Tetragonal PdIn5 from first principles

The starting structure is a guess, made by putting other elements into another crystal's structure, and relaxing or resizing it with learned potentials.

How was it computed?
Our DFT code relaxed the cell in r2SCAN, with our DFT code's soft PAW datasets, plane waves to 500 eV, Gaussian smearing of 0.1 eV. A copy was also relaxed with the hybrid HSE06 (our DFT code), PBEsol (our DFT code) and the machine-learned potential PET-OMat-S.

Computing times, on virtual CPUs of a shared Intel Xeon server
Method | k-points | One run
r2SCAN (our DFT code) | 8×8×5 | 87 s on 1 CPU
r2SCAN (VASP) | 8×8×5 | not given
PBEsol (our DFT code) | 8×8×5 | 55 s on 1 CPU
OFR2 (VASP) | 8×8×5 | not given
r2SCAN+rVV10 (our DFT code) | 8×8×5 | 1.7 min on 1 CPU
HSE06 (our DFT code) | 7×7×4 | 73 s on 4 CPUs
PET-OMat-S | n/a | under 1 s on 1 CPU
One run is the wall time to compute the 6-atom cell from scratch, at fixed geometry with those k-points, plus any analysis of its bands, orbitals and charges, which differs between methods.

A machine-learned potential finds that this structure, once disturbed, distorts and gains at least 15 meV per atom. HSE06 tends to make a metal's bands too wide and its moments too large, so a GGA is often nearer to measurement. The density of states is a broadened average over interpolated bands, and can be 20% or more from the value at the Fermi level itself. The k-mesh alone can make changes of about 3% in the density of states, so its trend here is hardly resolved.

Where are the atoms?
Tetragonal, P4/mmm (No. 123), with a = 4.616 Å, c = 7.075 Å
Pd 1a (0, 0, 0)
In 1d (1/2, 1/2, 1/2), 4i (0, 1/2, 0.221)

What is known of its stability?
At 0 K, PBEsol finds no imaginary vibration at the zone centre, though PET-OMat-S finds a vibration that is very soft or unstable.

What does the calculation predict?
Property | r2SCAN | HSE06 | PBEsol | PET-OMat-S
Formation energy (eV/atom) | −0.242 | −0.247 | −0.174 | −0.176
Volume per atom (Å³) | 25.13 | 25.29 | 24.68 | 26.88
Bulk modulus (GPa) | n/a | 48 | 53 | 32
Density of states at E_F (states/eV per atom) | 0.36 | 0.35 | 0.38 | n/a
Highest phonon at Γ (cm⁻¹) | n/a | 157 | 159 | 145

It has no band gap in r2SCAN, and the states at the Fermi level are mainly In p and In s. It has none in HSE06 either.